Relaxed structures from a DFT study of an O vacancy holding one H in amorphous InGaZnO4 of low density (5.24 g/cm³)

They can include metastable forms and reference structures, such as a clean host or a free molecule. Learned potentials proposed many of the starting structures, and made any amorphous part.

A periodic cell (24 Ga, 1 H, 24 In, 95 O and 24 Zn atoms, charge +1), relaxed in r2SCAN:
168
Lattice="13.4749 0 0 0 13.4749 0 0 0 13.4749" pbc="T T T"
O 8.348 3.638 0.107
In 7.186 5.47 0.1
O 9.379 12.215 0.23
Zn 12.082 5.739 0.417
O 5.589 7.257 0.44
O 10.892 1.313 0.473
O 2.864 5.568 0.594
O 0.922 8.94 0.658
O 13.353 0.036 0.812
Zn 10.455 8.738 0.945
O 11.671 3.905 0.968
O 2.859 0.441 1.066
In 1.375 6.978 1.075
O 10.722 6.835 1.151
O 8.679 9.397 1.384
In 9.735 2.84 1.525
O 1.506 3.58 1.713
Ga 1.321 13.028 1.784
Zn 11.84 0.597 2.03
Zn 8.899 12.827 1.988
O 7.584 6.038 2.052
O 13.258 6.033 2.135
Zn 5.615 6.901 2.312
O 11.833 9.241 2.26
Zn 9.467 6.054 2.414
O 1.807 11.4 2.429
O 7.276 11.716 2.42
O 5.222 4.997 2.542
Zn 1.303 9.578 2.469
O 9.202 1.086 2.594
In 13.139 3.809 2.59
In 3.292 4.337 2.619
O 2.221 7.859 2.816
Ga 3.369 0.893 2.863
Ga 8.355 10.257 2.932
O 9.49 4.152 3.141
In 11.98 7.363 3.14
O 12.014 2.085 3.321
O 1.678 0.382 3.434
O 12.509 12.719 3.363
O 3.678 2.538 3.54
In 7.113 4.552 3.533
O 9.712 11.434 3.531
O 4.859 0.107 3.631
In 11.752 10.822 3.561
Ga 6.18 12.338 3.731
O 6.773 2.605 3.81
O 10.098 7.058 3.949
O 4.965 7.637 3.984
Zn 8.257 1.493 4.21
Ga 3.148 7.254 4.256
O 0.369 10.067 4.301
In 1.365 11.983 4.448
O 2.86 5.408 4.508
O 8.104 9.309 4.505
O 5.516 10.799 4.514
Zn 5.195 1.975 4.605
O 12.964 4.313 4.606
In 10.845 3.358 4.766
O 7.428 13.16 4.988
In 12.35 0.494 5.066
O 12.948 7.327 5.097
O 7.668 5.759 5.171
In 6.154 8.807 5.221
O 11.41 9.765 5.376
Zn 9.191 12.169 5.374
O 9.255 2.35 5.578
Ga 9.412 6.322 5.556
H 2.489 7.865 5.614
Ga 13.125 9.07 5.696
Ga 9.605 9.362 5.708
Ga 12.528 5.691 5.815
O 10.769 5.146 5.917
O 2.827 11.843 5.926
Ga 4.48 11.165 5.985
O 10.662 13.182 5.974
O 0.366 12.886 6.064
Ga 3.136 4.635 6.185
O 12.09 2.17 6.252
Zn 0.229 3.18 6.311
O 4.948 4.342 6.411
O 5.411 1.45 6.491
O 2.189 3.053 6.606
O 9.659 7.82 6.62
O 4.429 9.417 6.565
Ga 6.666 0.112 6.667
O 9.121 10.766 6.794
In 6.637 5.606 7.048
O 6.667 7.832 7.041
Zn 2.634 8.683 7.131
O 5.677 12.076 7.074
In 9.976 1.265 7.168
O 13.366 4.925 7.223
O 0.689 9.226 7.248
Ga 5.491 2.936 7.58
In 1.801 12.706 7.564
O 2.66 5.65 7.7
O 8.054 0.419 7.788
O 7.156 3.556 7.782
O 8.623 5.764 7.887
Zn 8.506 7.666 8.162
Zn 5.362 8.663 8.221
Ga 2.557 2.492 8.379
Zn 9.978 10.865 8.465
O 10.075 2.91 8.566
Ga 1.039 5.163 8.597
Ga 8.686 4.11 8.67
O 3.447 11.746 8.818
O 2.145 0.793 8.871
O 3.455 8.32 8.866
Ga 5.265 11.782 8.86
O 4.277 2.928 8.989
O 5.794 5.997 9.01
In 0.114 9.839 9.132
O 10.29 0.202 9.152
O 0.64 11.877 9.235
O 1.372 3.51 9.364
In 3.796 6.314 9.361
O 5.925 10.12 9.37
O 11.649 10.685 9.456
Zn 12.224 12.826 9.549
Ga 8.294 13.26 9.541
O 0.717 6.611 9.602
O 12.637 1.268 9.651
O 8.68 8.725 9.701
Ga 10.935 1.884 9.831
O 6.354 12.927 9.75
O 8.765 11.491 9.856
Ga 7.566 10.149 10.186
O 8.235 4.367 10.428
Zn 0.585 2.13 10.533
In 2.448 12.435 10.512
Zn 6.889 5.802 10.591
Zn 3.585 9.088 10.74
O 3.215 5.221 11.032
O 13.422 8.893 11.044
Zn 5.686 0.51 11.137
In 4.531 3.535 11.132
O 8.315 0.643 11.234
O 4.947 7.837 11.195
Ga 0.734 7.069 11.31
O 2.523 10.507 11.408
O 6.097 2.278 11.505
O 10.43 2.307 11.543
Zn 9.076 8.167 11.539
In 11.751 10.417 11.599
O 11.724 12.678 11.624
In 8.144 2.753 11.682
O 3.957 13.403 11.674
O 1.302 0.263 11.808
O 7.828 6.847 12.047
O 2.258 7.851 12.04
O 7.412 9.829 12.003
O 5.72 5.034 12.136
O 0.129 2.988 12.185
In 10.006 0.194 12.391
O 3.079 2.712 12.447
Zn 6.372 8.301 12.48
O 10.318 9.294 12.491
Ga 1.276 9.621 12.462
In 4.087 6.486 12.588
O 0.016 11.043 12.6
Ga 13.329 12.871 12.589
Ga 2.878 0.925 12.763
O 0.233 6.013 12.782
Zn 11.889 2.699 12.878
In 1.592 4.088 13.088
Zn 8.564 10.58 13.309

A periodic cell (24 Ga, 1 H, 24 In, 95 O and 24 Zn atoms, charge +1), relaxed in HSE06:
168
Lattice="13.4749 0 0 0 13.4749 0 0 0 13.4749" pbc="T T T"
O 8.379 3.637 0.132
In 7.199 5.431 0.092
O 9.346 12.22 0.214
Zn 12.033 5.876 0.269
O 5.545 7.284 0.407
O 10.994 1.304 0.475
O 2.841 5.571 0.526
O 0.944 8.936 0.656
O 11.649 4.047 0.754
Zn 10.449 8.845 0.917
In 1.385 6.981 1.011
O 13.327 13.271 0.994
O 10.705 6.936 1.097
O 2.833 0.462 1.152
O 8.68 9.482 1.388
In 9.863 2.86 1.55
O 1.477 3.644 1.657
Zn 8.764 12.883 1.903
Ga 1.39 12.956 1.873
O 7.567 6.073 2.012
O 13.223 6.128 2.036
Zn 11.908 0.637 2.144
Zn 9.469 6.073 2.336
Zn 5.616 6.899 2.267
O 11.812 9.342 2.254
O 8.985 1.155 2.445
In 13.073 3.961 2.419
O 5.224 4.977 2.484
Zn 1.368 9.563 2.468
O 7.237 11.737 2.466
In 3.29 4.338 2.578
O 1.912 11.362 2.55
O 2.24 7.83 2.771
Ga 3.353 0.89 2.942
O 11.727 2.402 2.946
Ga 8.356 10.3 2.952
O 9.413 4.19 3.116
In 11.97 7.443 3.056
O 1.689 0.311 3.535
O 3.635 2.56 3.542
In 7.153 4.579 3.484
In 11.725 10.869 3.591
O 9.686 11.477 3.605
O 12.348 12.831 3.638
O 4.873 0.15 3.669
Ga 6.156 12.351 3.786
O 10.123 7.07 3.865
O 4.985 7.661 3.945
Zn 8.19 1.515 4.131
O 6.758 2.726 4.074
Ga 3.181 7.263 4.209
O 0.346 10.092 4.304
O 13.03 4.342 4.462
O 2.922 5.425 4.473
O 8.105 9.294 4.483
O 5.53 10.808 4.577
In 1.412 11.935 4.566
Zn 5.131 2.04 4.659
In 10.93 3.284 4.716
O 12.911 7.355 5.018
O 7.712 5.76 5.145
O 7.389 13.186 5.056
In 6.17 8.788 5.206
O 9.479 2.035 5.435
Ga 9.463 6.309 5.441
O 11.399 9.805 5.402
Zn 9.124 12.156 5.418
In 12.259 0.175 5.56
H 2.477 7.874 5.551
Ga 12.552 5.683 5.682
Ga 13.103 9.07 5.679
Ga 9.59 9.36 5.72
O 10.8 5.099 5.795
O 12.307 2.127 5.999
O 2.896 11.906 6.006
Zn 0.391 3.208 6.055
Ga 4.499 11.121 6.054
Ga 3.206 4.699 6.161
O 0.385 12.616 6.282
O 5 4.407 6.447
O 5.325 1.479 6.546
O 2.306 3.096 6.542
O 10.563 12.962 6.515
O 9.696 7.775 6.55
O 4.415 9.367 6.564
Ga 6.552 0.126 6.7
O 9.037 10.732 6.781
O 13.455 4.924 7.043
In 6.722 5.615 7.023
O 6.685 7.815 7.005
Zn 2.628 8.551 7.142
O 0.673 9.175 7.233
O 5.639 12.075 7.16
In 9.67 1.25 7.278
Ga 5.524 2.984 7.598
O 7.231 3.512 7.723
O 2.686 5.729 7.658
In 1.924 12.701 7.7
O 7.848 0.451 7.925
O 8.662 5.742 7.926
Zn 8.616 7.648 8.133
Zn 5.388 8.635 8.207
Ga 2.596 2.551 8.325
Zn 10.077 11.41 8.255
O 10.076 2.903 8.539
Ga 1.026 5.221 8.476
Ga 8.686 4.107 8.71
O 2.095 0.898 8.859
O 3.478 8.255 8.868
O 4.295 2.987 8.991
O 5.855 5.949 8.991
Ga 5.303 11.746 8.954
O 3.49 11.804 8.97
In 0.081 9.87 9.063
O 10.114 0.225 9.23
O 1.38 3.587 9.254
In 3.875 6.249 9.337
O 5.984 10.077 9.34
O 0.762 11.841 9.347
O 11.701 10.86 9.391
O 0.56 6.592 9.516
O 12.586 1.247 9.587
O 8.652 8.588 9.736
Zn 12.424 12.817 9.666
Ga 8.207 13.239 9.687
Ga 10.882 1.84 9.823
O 8.779 11.474 9.762
O 6.337 12.843 9.944
Ga 7.652 10.09 10.116
Zn 0.528 2.238 10.352
O 8.213 4.298 10.454
Zn 6.912 5.786 10.605
Zn 3.552 8.995 10.743
In 2.485 12.328 10.706
O 13.4 8.905 10.947
O 3.246 5.191 11.001
In 4.533 3.499 11.159
Ga 0.691 7.065 11.208
O 4.948 7.766 11.166
Zn 5.684 0.454 11.318
O 8.286 0.62 11.379
O 6.084 2.25 11.539
O 10.422 2.288 11.527
O 2.605 10.439 11.538
In 11.726 10.426 11.508
Zn 9.088 8.129 11.565
O 11.75 12.69 11.675
In 8.12 2.727 11.755
O 3.948 13.372 11.823
O 7.432 9.803 11.949
O 1.31 0.131 11.973
O 2.204 7.823 11.967
O 0.162 2.954 12.091
O 5.725 4.997 12.149
O 7.832 6.811 12.076
In 10.042 0.215 12.446
Zn 6.369 8.287 12.441
O 10.334 9.313 12.443
Ga 1.249 9.572 12.441
O 3.076 2.698 12.478
In 4.109 6.444 12.566
O 13.449 10.967 12.56
O 0.217 6.032 12.694
Ga 13.311 12.783 12.719
Ga 2.838 0.927 12.838
Zn 11.896 2.734 12.8
In 1.576 4.092 13.024
Zn 8.512 10.601 13.274

A periodic cell (24 Ga, 24 In, 96 O and 24 Zn atoms), relaxed in r2SCAN:
168
Lattice="13.4749 0 0 0 13.4749 0 0 0 13.4749" pbc="T T T"
In 7.288 5.522 0.049
O 8.359 3.629 0.088
O 9.402 12.24 0.19
Zn 11.945 5.842 0.422
O 10.925 1.332 0.455
O 5.654 7.263 0.452
O 2.831 5.627 0.587
O 10.29 6.695 0.632
O 1 8.941 0.62
O 13.38 0.034 0.79
Zn 10.391 8.593 0.895
O 11.652 3.952 0.97
O 2.859 0.455 1.067
In 1.234 6.949 1.129
O 8.659 9.397 1.335
In 9.734 2.827 1.502
O 1.437 3.743 1.753
Ga 1.333 13.013 1.775
Zn 8.89 12.83 1.947
Zn 11.885 0.624 2.003
O 7.596 5.99 2.039
O 11.826 9.213 2.043
O 12.983 6.223 2.196
Zn 9.543 5.97 2.262
Zn 5.66 6.885 2.318
Zn 1.427 9.563 2.407
O 1.865 11.396 2.405
O 7.229 11.743 2.358
O 9.184 1.09 2.557
In 13.055 3.949 2.606
O 5.197 5.003 2.583
In 3.265 4.374 2.655
O 2.239 7.798 2.761
Ga 3.353 0.895 2.875
Ga 8.31 10.28 2.86
O 9.508 4.112 3.127
O 12.032 2.088 3.313
O 12.532 12.68 3.311
O 1.67 0.351 3.436
In 11.712 10.803 3.385
O 9.671 11.491 3.418
O 3.648 2.548 3.535
In 7.124 4.522 3.492
In 11.935 7.694 3.484
O 4.85 0.126 3.635
Ga 6.171 12.354 3.702
O 6.769 2.58 3.784
O 10.073 6.914 3.829
O 4.988 7.638 3.982
Zn 8.263 1.48 4.188
Ga 3.175 7.257 4.231
O 0.413 9.973 4.224
O 8.048 9.316 4.418
In 1.365 11.919 4.425
O 5.5 10.818 4.473
Zn 5.182 1.998 4.591
O 2.861 5.417 4.551
O 13.024 4.272 4.654
In 10.852 3.32 4.757
O 11.252 9.406 4.801
In 12.37 0.456 5.025
O 7.44 13.151 4.965
O 7.682 5.665 5.163
In 6.156 8.82 5.224
O 13.005 7.277 5.273
Zn 9.217 12.133 5.306
Ga 9.417 6.259 5.465
Ga 9.602 9.286 5.544
O 9.255 2.324 5.57
O 2.337 8.115 5.597
Ga 0.597 8.746 5.603
O 10.783 5.111 5.895
Ga 12.556 5.619 5.884
O 2.836 11.773 5.905
O 10.669 13.165 5.92
Ga 4.526 11.183 5.977
O 0.383 12.851 6.029
O 12.099 2.115 6.241
Ga 3.124 4.64 6.221
Zn 0.256 3.108 6.314
O 5.436 1.48 6.473
O 4.941 4.364 6.451
O 9.646 7.766 6.507
Ga 6.692 0.142 6.641
O 2.212 3.024 6.628
O 4.645 9.485 6.668
O 9.257 10.693 6.689
In 6.67 5.604 7.042
O 6.756 7.793 6.994
In 10.015 1.243 7.147
O 5.688 12.133 7.064
O 13.337 4.805 7.299
Zn 2.848 8.853 7.284
O 0.891 9.44 7.326
In 1.804 12.613 7.541
Ga 5.492 2.944 7.59
O 8.079 0.426 7.77
O 7.153 3.567 7.808
O 2.631 5.578 7.775
O 8.638 5.758 7.928
Zn 8.588 7.669 8.106
Zn 5.515 8.524 8.301
Ga 2.59 2.44 8.394
Zn 9.992 10.756 8.42
O 10.093 2.914 8.546
Ga 8.701 4.102 8.681
Ga 1.019 5.077 8.661
O 2.241 0.711 8.813
O 3.479 11.657 8.814
Ga 5.304 11.723 8.834
O 3.585 8.296 8.946
O 4.301 2.913 9.018
O 5.795 6.125 8.989
O 10.325 0.222 9.13
In 0.107 9.87 9.127
O 6.016 10.087 9.341
O 0.645 11.912 9.26
O 1.419 3.432 9.419
In 3.776 6.279 9.386
O 11.654 10.694 9.45
Zn 12.228 12.838 9.536
Ga 8.321 13.253 9.511
O 8.791 8.748 9.642
O 12.664 1.286 9.654
O 0.624 6.508 9.658
O 6.377 12.89 9.74
Ga 10.96 1.903 9.815
O 8.812 11.492 9.787
Ga 7.64 10.143 10.171
O 8.212 4.354 10.43
In 2.48 12.453 10.476
Zn 0.595 2.106 10.603
Zn 6.879 5.815 10.562
Zn 3.627 9.105 10.768
O 13.424 8.905 11.033
Zn 5.702 0.492 11.1
O 3.234 5.213 11.074
O 8.347 0.647 11.196
In 4.55 3.533 11.185
Ga 0.71 7.076 11.329
O 4.983 7.871 11.271
O 2.567 10.541 11.417
O 6.096 2.248 11.538
O 10.45 2.325 11.528
Zn 9.145 8.133 11.498
In 11.778 10.424 11.597
O 11.751 12.691 11.608
In 8.139 2.743 11.678
O 3.963 13.427 11.661
O 1.318 0.305 11.783
O 7.833 6.875 11.965
O 2.267 7.863 11.953
O 7.455 9.849 11.975
O 5.751 5.046 12.137
O 0.139 3.025 12.217
In 10.04 0.217 12.366
O 10.315 9.325 12.447
Ga 1.314 9.624 12.43
O 3.09 2.732 12.504
Zn 6.421 8.339 12.504
In 4.107 6.517 12.627
O 0.053 11.057 12.576
Ga 13.359 12.88 12.562
Ga 2.892 0.939 12.765
O 0.18 6.058 12.831
Zn 11.884 2.761 12.878
In 1.598 4.136 13.101
Zn 8.653 10.576 13.257

A periodic cell (24 Ga, 1 H, 24 In, 95 O and 24 Zn atoms, net moment 1 μB), relaxed in r2SCAN:
168
Lattice="13.4749 0 0 0 13.4749 0 0 0 13.4749" pbc="T T T"
O 8.271 3.489 0.193
O 3.091 5.101 0.305
In 6.97 5.161 0.311
O 9.35 12.188 0.251
O 10.84 1.249 0.526
Zn 12.291 5.784 0.473
O 5.017 7.746 0.559
O 1.493 8.999 0.562
O 13.339 0.05 0.789
O 2.933 0.444 0.974
O 11.63 3.904 0.965
Zn 10.497 8.802 0.977
O 10.887 6.947 1.127
In 3.308 8.723 1.532
O 8.748 9.429 1.476
Zn 0.246 10.133 1.476
In 9.774 2.851 1.581
O 1.488 3.487 1.725
Ga 1.375 13.138 1.71
Zn 11.858 0.593 2.041
O 7.67 6.218 1.998
Zn 8.9 12.892 1.974
O 5.476 4.937 2.122
O 13.22 5.927 2.235
O 12.044 9.407 2.198
O 1.473 11.39 2.228
Zn 9.567 6.178 2.314
Zn 5.641 6.906 2.255
In 3.315 4.558 2.367
O 7.326 11.741 2.44
O 9.099 1.141 2.623
In 13.16 3.842 2.609
O 3.032 6.933 2.553
Ga 3.464 1.017 2.744
Ga 8.408 10.307 3.005
O 9.502 4.266 3.127
In 12.139 7.397 3.1
O 11.968 2.105 3.335
O 3.814 2.689 3.307
O 1.841 0.357 3.368
O 12.505 12.758 3.382
In 7.263 4.68 3.502
O 4.942 0.21 3.556
O 9.763 11.472 3.592
Ga 6.205 12.389 3.722
In 11.774 10.864 3.761
O 10.19 7.228 3.864
O 6.819 2.805 4.014
O 5.239 7.47 4.096
Zn 8.226 1.568 4.26
Ga 3.422 7.009 4.321
In 1.363 11.955 4.322
O 0.29 10.158 4.442
O 5.557 10.811 4.456
Zn 5.181 2.096 4.562
O 3.072 5.214 4.559
O 8.171 9.386 4.596
O 13.054 4.238 4.669
In 10.885 3.405 4.797
O 7.452 13.2 4.989
In 12.355 0.551 5.062
O 13.03 7.369 5.115
O 7.792 5.822 5.19
In 6.263 8.8 5.274
Ga 9.528 6.453 5.441
H 2.616 7.87 5.428
Zn 9.194 12.228 5.41
O 11.415 9.761 5.522
O 9.318 2.362 5.594
O 10.848 5.249 5.819
Ga 12.643 5.698 5.777
Ga 13.162 9.09 5.803
O 2.844 11.782 5.802
Ga 9.615 9.428 5.857
Ga 4.513 11.151 5.927
O 0.464 13.002 5.934
O 10.716 13.168 6.013
Ga 3.222 4.494 6.216
O 12.092 2.181 6.31
Zn 0.277 3.152 6.335
O 5.435 1.479 6.464
O 5.042 4.358 6.535
O 4.511 9.409 6.528
O 2.252 2.937 6.626
Ga 6.676 0.136 6.664
O 9.665 7.832 6.671
O 9.14 10.866 6.882
Zn 2.705 8.676 7.044
O 5.702 12.076 7.021
In 6.802 5.57 7.077
O 6.759 7.805 7.086
In 10.018 1.27 7.185
O 13.394 4.9 7.212
O 0.799 9.199 7.309
In 1.851 12.709 7.421
Ga 5.565 2.911 7.629
O 2.688 5.582 7.652
O 8.09 0.387 7.783
O 7.244 3.491 7.848
O 8.734 5.707 8.007
Zn 5.446 8.638 8.22
Zn 8.601 7.597 8.269
Ga 2.606 2.438 8.414
Zn 10.107 11.106 8.485
Ga 1.074 5.177 8.568
O 10.08 2.842 8.654
O 3.558 8.188 8.724
O 3.485 11.667 8.696
O 2.234 0.711 8.828
Ga 8.718 4.075 8.806
Ga 5.302 11.739 8.806
O 4.322 2.874 9.015
O 10.327 0.089 9.146
O 5.969 5.961 9.06
O 0.643 11.925 9.057
In 3.956 6.184 9.208
In 0.322 9.838 9.245
O 1.361 3.486 9.299
O 5.989 10.108 9.348
O 0.621 6.634 9.494
O 11.748 10.668 9.454
Zn 12.338 12.789 9.543
Ga 8.275 13.2 9.541
O 12.658 1.236 9.686
O 6.341 12.942 9.687
Ga 10.936 1.777 9.877
O 8.595 8.54 9.888
O 8.775 11.431 9.896
Ga 7.596 10.064 10.244
In 2.435 12.42 10.331
Zn 0.507 2.286 10.524
O 8.245 4.329 10.561
Zn 3.446 8.913 10.557
O 3.243 5.184 10.836
Zn 6.894 5.78 10.756
O 2.094 10.297 10.855
Zn 5.645 0.494 11.089
O 13.25 8.775 11.093
O 8.321 0.576 11.23
In 4.473 3.5 11.195
O 4.879 7.829 11.197
Ga 0.621 6.865 11.253
In 11.66 10.294 11.546
O 6.055 2.233 11.582
O 10.417 2.204 11.583
O 11.746 12.543 11.641
O 3.958 13.243 11.586
In 8.121 2.661 11.74
O 2.176 7.748 11.786
Zn 8.926 8.049 11.762
O 1.326 13.368 11.867
O 7.331 9.805 12.072
O 2.881 2.542 12.155
O 5.636 5.029 12.197
O 0.113 2.715 12.295
O 7.623 6.807 12.337
Ga 1.214 9.417 12.279
In 10.028 0.123 12.403
O 0.09 5.677 12.508
In 3.897 6.45 12.494
Zn 6.21 8.299 12.549
O 10.213 9.282 12.532
Ga 2.846 0.797 12.638
Ga 13.305 12.674 12.662
Zn 11.844 2.663 12.938
O 13.342 10.796 12.891
In 1.485 4.002 13.126
Zn 8.511 10.552 13.357

A periodic cell (24 Ga, 1 H, 24 In, 95 O and 24 Zn atoms, net moment 1 μB), relaxed in HSE06:
168
Lattice="13.4749 0 0 0 13.4749 0 0 0 13.4749" pbc="T T T"
O 8.273 3.496 0.178
O 9.254 12.246 0.195
O 3.098 5.095 0.287
In 6.977 5.161 0.305
O 10.844 1.248 0.53
Zn 12.278 5.792 0.475
O 1.556 9.038 0.534
O 5.02 7.737 0.563
O 13.352 0.009 0.806
O 2.932 0.418 0.976
O 11.621 3.91 0.96
Zn 10.51 8.816 0.977
O 10.879 6.962 1.118
In 3.337 8.718 1.54
O 8.778 9.477 1.481
Zn 0.277 10.108 1.474
In 9.776 2.86 1.568
O 1.477 3.528 1.728
Ga 1.387 13.108 1.726
Zn 8.745 12.977 1.867
Zn 11.883 0.603 2.046
O 7.67 6.206 1.985
O 5.487 4.934 2.117
O 13.186 5.936 2.244
O 12.071 9.404 2.218
Zn 9.57 6.174 2.304
Zn 5.653 6.902 2.254
O 1.466 11.376 2.272
In 3.329 4.559 2.351
O 3.033 6.924 2.545
O 7.322 11.748 2.469
O 9.006 1.183 2.569
In 13.148 3.857 2.602
Ga 3.473 1.005 2.731
Ga 8.432 10.332 3.019
O 9.493 4.26 3.11
In 12.127 7.403 3.107
O 11.952 2.128 3.317
O 3.818 2.682 3.265
O 1.864 0.335 3.371
O 12.483 12.763 3.414
O 4.958 0.217 3.54
In 7.275 4.682 3.492
O 9.787 11.428 3.667
In 11.793 10.856 3.779
Ga 6.203 12.389 3.754
O 10.192 7.22 3.855
O 6.81 2.847 4.075
O 5.234 7.495 4.083
Zn 8.207 1.586 4.25
Ga 3.431 7.003 4.306
In 1.375 11.956 4.35
Zn 5.174 2.094 4.543
O 0.291 10.177 4.488
O 5.55 10.822 4.486
O 3.102 5.21 4.558
O 8.153 9.377 4.584
O 13.061 4.242 4.652
In 10.902 3.388 4.793
O 7.448 13.208 5.007
In 12.341 0.521 5.098
O 13.024 7.365 5.112
O 7.799 5.805 5.186
In 6.254 8.806 5.269
Ga 9.529 6.441 5.427
H 2.611 7.852 5.418
Zn 9.203 12.222 5.433
O 11.42 9.739 5.524
O 9.351 2.329 5.568
O 10.85 5.237 5.787
Ga 12.64 5.691 5.762
Ga 13.161 9.078 5.818
Ga 9.614 9.418 5.829
O 2.849 11.796 5.826
O 0.482 13.016 5.942
Ga 4.509 11.148 5.958
O 10.715 13.167 6.071
Ga 3.221 4.509 6.221
O 12.11 2.177 6.282
Zn 0.292 3.156 6.305
O 5.434 1.498 6.47
O 4.505 9.403 6.533
O 2.269 2.947 6.629
O 5.031 4.401 6.585
O 9.665 7.824 6.644
Ga 6.665 0.15 6.673
O 9.148 10.835 6.879
O 5.689 12.096 7.038
In 6.818 5.58 7.074
O 6.757 7.802 7.061
Zn 2.703 8.637 7.058
In 9.99 1.273 7.193
O 13.394 4.895 7.19
O 0.789 9.177 7.332
In 1.856 12.724 7.432
Ga 5.563 2.929 7.63
O 2.667 5.589 7.653
O 8.073 0.4 7.798
O 7.242 3.508 7.842
O 8.738 5.707 8.013
Zn 5.455 8.622 8.219
Zn 8.624 7.599 8.253
Ga 2.617 2.442 8.415
Zn 10.099 11.081 8.489
O 10.077 2.845 8.643
Ga 1.052 5.169 8.557
O 3.576 8.137 8.721
O 3.497 11.681 8.717
O 2.25 0.715 8.821
Ga 8.716 4.076 8.802
Ga 5.311 11.739 8.821
O 4.327 2.884 9.023
O 5.985 5.995 9.055
O 0.648 11.934 9.055
O 10.316 0.107 9.156
In 3.976 6.13 9.179
In 0.313 9.861 9.24
O 1.366 3.487 9.289
O 6.004 10.105 9.333
O 0.543 6.585 9.502
O 11.755 10.678 9.464
Ga 8.275 13.207 9.55
Zn 12.333 12.803 9.551
O 12.643 1.25 9.694
O 6.347 12.931 9.714
Ga 10.923 1.787 9.874
O 8.62 8.556 9.868
O 8.768 11.437 9.885
Ga 7.604 10.064 10.233
In 2.436 12.411 10.337
Zn 0.48 2.322 10.514
Zn 3.427 8.875 10.539
O 8.236 4.305 10.553
O 3.281 5.173 10.826
Zn 6.897 5.77 10.76
O 2.086 10.284 10.831
Zn 5.643 0.471 11.12
O 13.248 8.781 11.074
O 8.34 0.602 11.224
In 4.472 3.485 11.226
Ga 0.598 6.854 11.246
O 4.867 7.83 11.224
In 11.673 10.288 11.542
O 6.046 2.219 11.6
O 10.425 2.212 11.581
O 3.947 13.229 11.598
In 8.104 2.66 11.744
Zn 8.932 8.057 11.743
O 11.746 12.537 11.662
O 2.155 7.728 11.766
O 1.33 13.339 11.879
O 7.345 9.79 12.056
O 2.893 2.532 12.19
O 5.646 5.018 12.204
O 0.12 2.733 12.295
O 7.634 6.805 12.331
Ga 1.22 9.407 12.257
In 10.045 0.147 12.392
O 0.089 5.681 12.519
In 3.901 6.442 12.483
O 10.224 9.299 12.527
Ga 2.839 0.782 12.645
Zn 6.213 8.292 12.55
Ga 13.309 12.654 12.673
Zn 11.845 2.679 12.933
O 13.341 10.778 12.882
In 1.485 4.004 13.137
Zn 8.514 10.553 13.346
